Relaxed surfaces of Hf2Mn (Fd-3m)

Miller indices refer to the conventional cell with roughly a = 12.2 Å. A slab's termination, or an adsorbate's site, needn't be the most stable one. Unless it was free, the lattice is the bulk crystal's, which may come from another functional.

A (110) slab (48 Hf and 24 Mn atoms, net moment 5.8 μB), relaxed in r2SCAN with the first 30 atoms held:
72
Lattice="8.6791 0 0 0 12.201 0 0 0 28.0187" pbc="T T F"
Mn 2.17 5.637 11.84
Mn 6.509 6.564 11.84
Hf 4.881 1.525 11.976
Hf 8.138 1.525 11.976
Hf 0.541 10.676 11.976
Hf 3.798 10.676 11.976
Hf 2.17 3.05 12.517
Hf 6.509 9.151 12.517
Hf 4.881 4.575 13.058
Hf 8.138 4.575 13.058
Hf 0.541 7.626 13.058
Hf 3.798 7.626 13.058
Mn 2.17 0.463 13.194
Mn 6.509 11.738 13.194
Hf 0 0 14.687
Hf 4.34 0 14.687
Hf 6.509 2.246 14.687
Mn 0.677 2.587 14.687
Mn 3.662 2.587 14.687
Hf 2.17 5.296 14.687
Hf 6.509 6.905 14.687
Mn 5.017 9.614 14.687
Mn 8.002 9.614 14.687
Hf 2.17 9.955 14.687
Mn 2.17 0.463 16.179
Mn 6.509 11.738 16.179
Hf 4.881 4.575 16.315
Hf 8.138 4.575 16.315
Hf 0.541 7.626 16.315
Hf 3.798 7.626 16.315
Mn 2.17 0.349 7.545
Hf 4.912 4.562 7.875
Hf 8.107 4.562 7.875
Hf 0.468 7.725 7.906
Hf 3.871 7.725 7.906
Hf 6.509 9.578 8.02
Hf 2.17 3.033 8.073
Hf 4.848 1.497 8.777
Hf 8.171 1.497 8.777
Mn 2.17 5.656 8.779
Mn 6.509 6.704 8.751
Hf 0.606 10.678 8.856
Hf 3.733 10.678 8.856
Mn 0.674 3.475 10.234
Mn 3.665 3.475 10.234
Mn 5.082 8.738 10.209
Mn 7.937 8.738 10.209
Hf 2.17 0.838 10.317
Hf 6.509 3.841 10.379
Hf 4.348 6.11 10.381
Hf 8.671 6.11 10.381
Hf 2.17 8.336 10.384
Hf 6.509 11.405 10.367
Hf 2.17 3.071 16.897
Mn 6.509 6.315 17.223
Hf 6.509 8.943 17.212
Hf 4.844 1.559 17.325
Hf 8.174 1.559 17.325
Hf 0.526 10.706 17.339
Hf 3.813 10.706 17.339
Mn 2.17 5.759 17.653
Hf 2.17 0.77 18.796
Hf 6.509 3.811 18.847
Hf 6.509 11.613 18.781
Hf 2.17 8.268 18.861
Hf 4.725 6.437 18.953
Hf 8.293 6.437 18.953
Mn 0.704 3.687 19.117
Mn 3.636 3.687 19.117
Mn 4.919 9.313 19.639
Mn 8.099 9.313 19.639
Mn 2.17 5.682 20.367

A (110) slab (48 Hf and 24 Mn atoms), relaxed in r2SCAN with the first 24 atoms held:
72
Lattice="8.6791 0 0 0 12.201 0 0 0 26.5262" pbc="T T F"
Mn 2.17 5.637 11.84
Mn 6.509 6.564 11.84
Hf 4.881 1.525 11.976
Hf 8.138 1.525 11.976
Hf 0.541 10.676 11.976
Hf 3.798 10.676 11.976
Hf 2.17 3.05 12.517
Hf 6.509 9.151 12.517
Hf 4.881 4.575 13.058
Hf 8.138 4.575 13.058
Hf 0.541 7.626 13.058
Hf 3.798 7.626 13.058
Mn 2.17 0.463 13.194
Mn 6.509 11.738 13.194
Hf 0 0 14.687
Hf 4.34 0 14.687
Hf 6.509 2.246 14.687
Mn 0.677 2.587 14.687
Mn 3.662 2.587 14.687
Hf 2.17 5.296 14.687
Hf 6.509 6.905 14.687
Mn 5.017 9.614 14.687
Mn 8.002 9.614 14.687
Hf 2.17 9.955 14.687
Mn 2.17 0.395 7.545
Mn 6.509 11.806 7.545
Hf 4.923 4.558 7.888
Hf 8.096 4.558 7.888
Hf 0.583 7.643 7.888
Hf 3.756 7.643 7.888
Hf 2.17 3.057 8.11
Hf 6.509 9.143 8.11
Hf 4.878 1.519 8.783
Hf 8.141 1.519 8.783
Mn 2.17 5.654 8.801
Mn 6.509 6.547 8.802
Hf 0.539 10.681 8.783
Hf 3.801 10.681 8.783
Hf 2.17 0.827 10.296
Mn 0.69 3.497 10.263
Mn 3.649 3.497 10.263
Mn 5.03 8.704 10.263
Mn 7.989 8.704 10.263
Hf 6.509 11.374 10.296
Hf 6.509 3.842 10.405
Hf 0 6.1 10.389
Hf 4.339 6.1 10.389
Hf 2.17 8.359 10.405
Mn 2.17 0.442 16.198
Mn 6.509 11.76 16.198
Hf 4.862 4.603 16.354
Hf 8.157 4.603 16.354
Hf 0.521 7.597 16.355
Hf 3.818 7.597 16.355
Hf 2.17 3.05 16.893
Hf 6.509 9.154 16.888
Hf 4.865 1.5 17.327
Hf 8.154 1.5 17.327
Hf 0.525 10.7 17.327
Hf 3.814 10.7 17.327
Mn 2.17 5.691 17.576
Mn 6.509 6.512 17.582
Hf 2.17 0.71 18.809
Hf 6.509 11.489 18.809
Hf 6.509 3.865 18.86
Hf 2.17 8.334 18.86
Mn 0.685 3.385 19.097
Mn 3.654 3.385 19.097
Hf 0.004 6.096 19.07
Hf 4.336 6.096 19.07
Mn 5.028 8.806 19.09
Mn 7.991 8.806 19.09

A (111) slab (32 Hf and 16 Mn atoms, net moment 5.4 μB), relaxed in r2SCAN with the first 17 atoms held:
48
Lattice="8.6533 0 0 4.3008 7.5089 0 0 0 27.5741" pbc="T T F"
Hf 4.822 0.287 12.07
Hf 8.097 0.303 12.093
Hf 6.464 3.121 12.093
Hf 6.451 6.247 12.536
Hf 2.137 1.865 12.979
Hf 3.78 4.699 13.002
Hf 9.157 4.682 12.979
Mn 6.438 4.515 14.572
Mn 4.941 7.097 14.572
Mn 7.935 7.108 14.587
Hf 4.831 2.175 14.747
Hf 10.765 6.866 14.747
Hf 8.106 2.191 14.77
Mn 10.765 3.732 15.124
Hf 2.125 1.231 16.072
Hf 4.275 4.986 16.072
Hf 8.602 4.986 16.072
Mn 4.951 2.109 6.866
Mn 8.021 2.141 6.927
Mn 10.768 7.002 6.866
Hf 2.136 1.894 7.921
Hf 3.838 4.733 7.942
Hf 9.183 4.667 7.921
Mn 6.487 6.268 8.234
Hf 4.635 0.179 8.867
Hf 8.319 0.169 8.898
Hf 6.458 3.38 8.898
Mn 2.152 0.457 10.371
Mn 6.467 1.24 10.359
Hf 3.791 2.81 10.384
Hf 9.13 2.784 10.395
Mn 4.965 5.386 10.38
Mn 7.943 5.395 10.371
Hf 10.799 5.647 10.384
Mn 6.436 6.239 17.073
Hf 4.77 0.257 17.351
Hf 8.083 0.281 17.366
Hf 6.438 3.12 17.366
Mn 3.538 2.908 17.693
Mn 9.33 2.9 17.664
Mn 10.759 5.379 17.693
Hf 2.095 0.62 19.115
Hf 4.729 5.249 19.088
Hf 8.057 5.264 19.115
Hf 4.835 2.155 19.786
Hf 8.071 2.17 19.798
Hf 10.75 6.879 19.786
Hf 10.765 3.732 19.949

A (100) slab (64 Hf and 32 Mn atoms, net moment 2.4 μB), relaxed in r2SCAN:
96
Lattice="8.6533 0 0 0.1034 17.3063 0 0 0 27.2741" pbc="T T F"
Hf 2.49 2.146 7.525
Hf 6.186 2.185 7.523
Mn 8.648 0.815 7.975
Mn 0.025 3.507 7.985
Mn 8.674 9.416 8.014
Mn 0.106 12.212 8.022
Hf 0.044 6.44 8.419
Hf 8.736 15.184 8.427
Hf 6.046 4.799 9.118
Hf 2.662 4.856 9.069
Hf 6.042 8.022 9.134
Hf 2.76 13.599 9.142
Hf 2.731 16.833 9.123
Hf 6.112 16.786 9.065
Hf 2.647 8.087 9.163
Hf 6.154 13.536 9.151
Hf 4.335 2.166 9.899
Mn 1.7 10.808 9.881
Hf 4.399 10.811 9.894
Mn 7.096 10.84 9.898
Mn 1.586 2.153 9.956
Mn 7.083 2.173 9.957
Hf 0.002 0.051 10.601
Hf 8.667 4.277 10.606
Hf 8.694 8.714 10.554
Hf 0.089 12.924 10.566
Mn 1.513 6.487 11.042
Mn 7.186 6.499 11.023
Mn 1.593 15.136 11.024
Mn 7.262 15.149 11.039
Hf 4.358 6.462 11.315
Hf 4.427 15.167 11.315
Hf 2.709 0.543 12.132
Hf 5.993 0.494 12.108
Hf 2.681 3.833 12.112
Hf 5.966 3.783 12.129
Hf 6.021 9.15 12.083
Hf 2.759 9.196 12.105
Hf 6.027 12.44 12.102
Hf 2.761 12.481 12.087
Hf 8.664 2.163 12.907
Hf 0.07 10.82 12.896
Mn 0.039 4.988 13.172
Mn 8.696 7.999 13.154
Mn 0.088 13.634 13.161
Mn 8.743 16.646 13.171
Hf 2.204 6.494 13.643
Hf 6.53 6.494 13.631
Hf 2.252 15.139 13.631
Hf 6.578 15.139 13.643
Mn 4.365 4.988 14.102
Mn 4.369 7.999 14.12
Mn 4.415 13.634 14.113
Mn 4.416 16.646 14.104
Hf 4.338 2.163 14.368
Hf 4.397 10.82 14.379
Hf 7.036 0.543 15.143
Hf 1.639 3.783 15.145
Hf 1.667 0.494 15.166
Hf 7.008 3.833 15.163
Hf 1.695 9.15 15.191
Hf 7.086 9.196 15.169
Hf 1.7 12.44 15.172
Hf 7.088 12.481 15.188
Hf 8.685 6.462 15.959
Hf 0.1 15.167 15.959
Mn 5.84 6.487 16.232
Mn 2.936 15.149 16.235
Mn 2.86 6.499 16.251
Mn 5.919 15.136 16.251
Hf 4.329 0.051 16.673
Hf 4.34 4.277 16.668
Hf 4.367 8.714 16.72
Hf 4.416 12.924 16.708
Mn 2.756 2.173 17.317
Mn 5.913 2.153 17.318
Hf 8.662 2.166 17.375
Hf 0.073 10.811 17.38
Mn 2.769 10.84 17.376
Mn 6.027 10.808 17.394
Hf 1.716 8.022 18.14
Hf 6.974 8.087 18.111
Hf 1.827 13.536 18.123
Hf 7.086 13.599 18.132
Hf 1.72 4.799 18.156
Hf 6.989 4.856 18.205
Hf 1.785 16.786 18.209
Hf 7.057 16.833 18.151
Hf 4.409 15.184 18.847
Hf 4.371 6.44 18.855
Mn 4.321 0.815 19.299
Mn 4.352 3.507 19.289
Mn 4.347 9.416 19.261
Mn 4.432 12.212 19.252
Hf 6.817 2.146 19.75
Hf 1.86 2.185 19.751

A (311) slab (48 Hf and 24 Mn atoms, net moment 8.5 μB), relaxed in r2SCAN with the first 24 atoms held:
72
Lattice="8.6533 0 0 4.2491 14.3575 0 0 0 25.2671" pbc="T T F"
Mn 2.164 1.149 11.199
Hf 6.464 4.24 11.28
Hf 9.157 6.035 11.282
Hf 3.78 6.061 11.294
Mn 4.941 8.921 11.48
Mn 7.935 8.938 11.487
Hf 10.765 8.806 11.746
Hf 6.425 11.09 11.975
Hf 10.739 13.374 12.205
Mn 4.915 13.242 12.463
Mn 7.91 13.259 12.471
Hf 4.822 1.762 12.656
Hf 8.097 1.788 12.668
Hf 2.137 3.583 12.67
Mn 6.438 6.674 12.752
Mn 2.111 6.265 13.618
Hf 3.719 10.922 13.593
Hf 9.097 10.897 13.581
Hf 2.15 0.644 13.825
Hf 4.275 7.823 13.825
Hf 8.602 7.823 13.825
Mn 6.438 9.381 14.032
Hf 4.831 4.723 14.056
Hf 8.106 4.749 14.068
Mn 6.314 7.428 7.44
Mn 7.767 0.932 7.721
Mn 5.064 0.958 7.723
Hf 4.815 12.498 7.807
Hf 8.072 12.549 7.824
Hf 10.762 10.676 7.887
Hf 2.159 0.906 8.248
Hf 6.401 3.401 8.218
Hf 2.156 5.451 8.657
Mn 4.883 5.519 8.802
Mn 8.048 5.499 8.761
Mn 10.76 13.054 8.849
Hf 6.437 10.104 9.046
Hf 3.746 8.3 9.058
Hf 9.136 8.265 9.055
Hf 3.795 3.097 9.887
Hf 9.113 3.077 9.879
Mn 6.424 12.787 9.886
Hf 6.473 7.205 10.103
Hf 8.646 14.34 10.117
Hf 12.855 14.326 10.119
Mn 6.523 1.675 10.274
Hf 9.132 11.216 10.403
Hf 3.769 11.254 10.416
Mn 10.769 8.912 15.017
Hf 6.405 12.039 15.002
Hf 9.106 13.862 14.974
Hf 12.417 13.919 14.998
Mn 3.709 2.327 15.305
Mn 9.222 2.329 15.311
Hf 6.472 2.235 15.371
Hf 2.124 4.518 15.651
Hf 6.432 6.796 15.894
Mn 3.544 6.781 16.214
Mn 9.264 6.755 16.222
Hf 10.747 11.362 16.223
Hf 4.752 9.546 16.268
Hf 8.055 9.556 16.295
Mn 2.15 0.132 16.563
Hf 4.765 4.218 17.087
Hf 8.066 4.278 17.113
Mn 10.779 13.769 17.226
Hf 8.145 12.539 17.542
Hf 4.736 1.197 17.646
Hf 8.287 1.23 17.637
Hf 10.765 8.683 17.588
Hf 4.652 12.476 17.556
Mn 2.204 2.635 17.704

A (331) slab (64 Hf and 32 Mn atoms, net moment 6.5 μB), relaxed in r2SCAN with the first 41 atoms held:
96
Lattice="8.6791 0 0 4.3396 18.809 0 0 0 26.1705" pbc="T T F"
Mn 9.356 16.392 11.188
Mn 12.341 16.392 11.188
Hf 3.798 9.047 11.256
Hf 9.22 9.047 11.256
Hf 6.509 16.06 11.266
Hf 4.881 2.861 11.61
Hf 8.138 2.861 11.61
Hf 2.17 4.47 11.785
Hf 4.34 13.874 11.785
Hf 8.679 13.874 11.785
Hf 4.881 6.079 11.959
Hf 8.138 6.079 11.959
Hf 10.849 11.689 12.303
Hf 4.881 18.702 12.314
Hf 8.138 18.702 12.314
Mn 5.017 11.357 12.382
Mn 8.002 11.357 12.382
Mn 2.17 2.109 13.041
Hf 6.509 8.721 13.007
Mn 10.849 14.669 13.13
Hf 10.849 17.343 13.192
Mn 6.509 1.207 13.254
Mn 6.509 13.768 13.344
Hf 2.17 7.156 13.378
Mn 3.662 4.52 14.003
Mn 9.356 4.52 14.003
Hf 6.509 4.188 14.081
Hf 4.881 15.984 14.071
Hf 8.138 15.984 14.071
Hf 3.798 9.798 14.425
Hf 9.22 9.798 14.425
Hf 4.34 2.002 14.6
Hf 8.679 2.002 14.6
Hf 6.509 11.407 14.6
Hf 3.798 13.016 14.774
Hf 9.22 13.016 14.774
Hf 4.881 6.83 15.129
Hf 8.138 6.83 15.129
Hf 6.509 18.626 15.118
Mn 9.356 18.294 15.197
Mn 12.341 18.294 15.197
Hf 2.17 3.42 7.563
Mn 2.17 0.858 7.664
Mn 4.932 9.821 7.787
Mn 8.087 9.821 7.787
Mn 10.849 18.806 7.799
Mn 2.17 6.251 7.857
Hf 6.509 12.201 8.068
Hf 4.814 2.105 8.569
Hf 8.204 2.105 8.569
Hf 2.17 9.038 8.633
Hf 4.638 7.212 8.974
Hf 8.381 7.212 8.974
Hf 4.925 14.733 8.951
Hf 8.093 14.733 8.951
Hf 10.849 16.317 8.954
Hf 4.862 17.967 9.227
Hf 8.157 17.967 9.227
Mn 3.663 4.504 9.479
Mn 9.356 4.504 9.479
Hf 6.509 4.731 9.616
Hf 3.836 11.79 9.555
Hf 9.182 11.79 9.555
Hf 2.17 1.788 10.209
Hf 6.509 10.105 10.185
Mn 10.849 13.992 10.224
Hf 6.509 0.182 10.547
Mn 2.17 6.898 10.456
Mn 6.509 13.033 10.477
Mn 6.509 7.523 10.619
Hf 10.849 15.715 15.776
Mn 2.17 2.746 15.95
Mn 6.509 9.019 15.888
Hf 2.17 5.487 15.994
Mn 2.17 8.215 16.106
Mn 6.509 1.892 16.163
Hf 6.509 14.052 16.236
Hf 4.863 4.069 16.849
Hf 8.156 4.069 16.849
Hf 10.849 11.163 16.767
Mn 5.031 11.554 16.794
Mn 7.987 11.554 16.794
Hf 4.836 16.717 17.139
Hf 8.182 16.717 17.139
Hf 0.594 1.15 17.445
Hf 3.746 1.15 17.445
Hf 4.355 8.955 17.426
Hf 8.664 8.955 17.426
Hf 10.849 18.38 17.426
Hf 6.509 6.761 17.735
Hf 3.715 13.789 17.755
Hf 9.304 13.789 17.755
Mn 3.678 6.325 18.045
Mn 9.34 6.325 18.045
Hf 2.17 3.724 18.346
Mn 10.849 15.92 18.535

A (210) slab (64 Hf and 32 Mn atoms, net moment 0.8 μB), relaxed in r2SCAN with the first 34 atoms held:
96
Lattice="12.201 0 0 -6.1005 13.7229 0 0 0 25.9783" pbc="T T F"
Mn 0.463 9.392 10.974
Hf 1.525 12.349 11.273
Mn 9.614 3.387 11.403
Hf 0 2.745 11.617
Hf 7.626 7.89 11.618
Hf 3.05 9.606 11.617
Hf -1.525 11.322 11.615
Mn 2.587 2.102 11.831
Hf 4.575 6.863 11.961
Hf 5.296 0.686 12.303
Hf 9.955 0.686 12.303
Mn -0.463 5.275 12.347
Mn 5.637 9.82 12.259
Hf -1.525 8.232 12.645
Mn -3.513 12.993 12.775
Hf 4.575 3.773 12.991
Hf 9.151 5.489 12.989
Hf 1.525 7.205 12.988
Hf 6.101 12.351 12.989
Mn 3.513 11.708 13.203
Hf 7.626 2.746 13.333
Mn 6.564 5.703 13.632
Mn 0.463 1.158 13.719
Hf -3.854 10.292 13.675
Hf 0.804 10.292 13.675
Hf 1.525 4.115 14.018
Mn 3.513 8.876 14.147
Hf 3.05 1.372 14.361
Hf 10.676 3.088 14.36
Hf 6.101 8.234 14.361
Hf 1.525 13.379 14.363
Mn 8.688 7.591 14.576
Hf -1.525 12.352 14.705
Mn 5.637 1.586 15.004
Hf 3.37 8.058 7.514
Mn 4.282 0.921 7.818
Hf -1.521 6.514 7.788
Hf 1.661 5.605 8.085
Mn 6.407 3.521 8.232
Mn 0.662 8.393 8.172
Hf 2.276 13.078 8.436
Mn -2.773 11.586 8.462
Hf -5.426 12.98 8.489
Hf 7.674 6.852 8.65
Hf 9.084 4.076 8.809
Hf -0.021 11.072 8.836
Hf 1.597 2.371 9.039
Hf 4.626 5.793 9.009
Mn 2.595 10.287 9.005
Hf 10.724 1.358 9.345
Mn -0.465 4.3 9.44
Hf -2.189 8.903 9.587
Hf 5.33 8.944 9.62
Mn -0.31 13.584 9.593
Mn 2.659 7.487 9.949
Hf 4.547 2.783 10.017
Hf -3.02 13.688 10.169
Hf 7.627 1.735 10.298
Hf 0.013 6.843 10.301
Hf 4.575 12.004 10.307
Mn -2.628 6.179 10.388
Hf -4.599 10.969 10.604
Mn 0.454 0.215 10.888
Hf 6.937 4.777 10.901
Hf 2.255 4.795 10.978
Hf -0.856 6.208 15.039
Hf 3.82 6.205 15.026
Mn 5.646 10.758 15.084
Hf 10.712 0.026 15.356
Mn 8.727 4.85 15.602
Hf -1.586 9.285 15.571
Hf -4.575 12.697 15.64
Hf 6.082 4.153 15.671
Hf 3.013 11.052 15.795
Mn 3.463 3.485 16.105
Hf 1.469 8.277 16.135
Hf 0.795 1.996 16.309
Hf 8.279 2.099 16.392
Mn 6.6 6.688 16.529
Mn 0.291 10.999 16.486
Hf 7.58 9.619 16.651
Hf 1.49 5.137 16.883
Hf 4.547 8.629 16.939
Mn 3.566 0.739 16.966
Hf 0.076 13.564 17.125
Hf -1.519 4.174 17.279
Hf -2.888 7.037 17.251
Hf -2.362 11.68 17.526
Hf 5.427 11.707 17.49
Mn 2.864 13.195 17.537
Mn 5.536 2.544 17.797
Mn -0.326 6.752 17.812
Hf 4.579 5.433 17.865
Hf 7.635 4.508 18.164
Hf -0.7 9.305 18.332
Mn 2.212 10.343 18.258
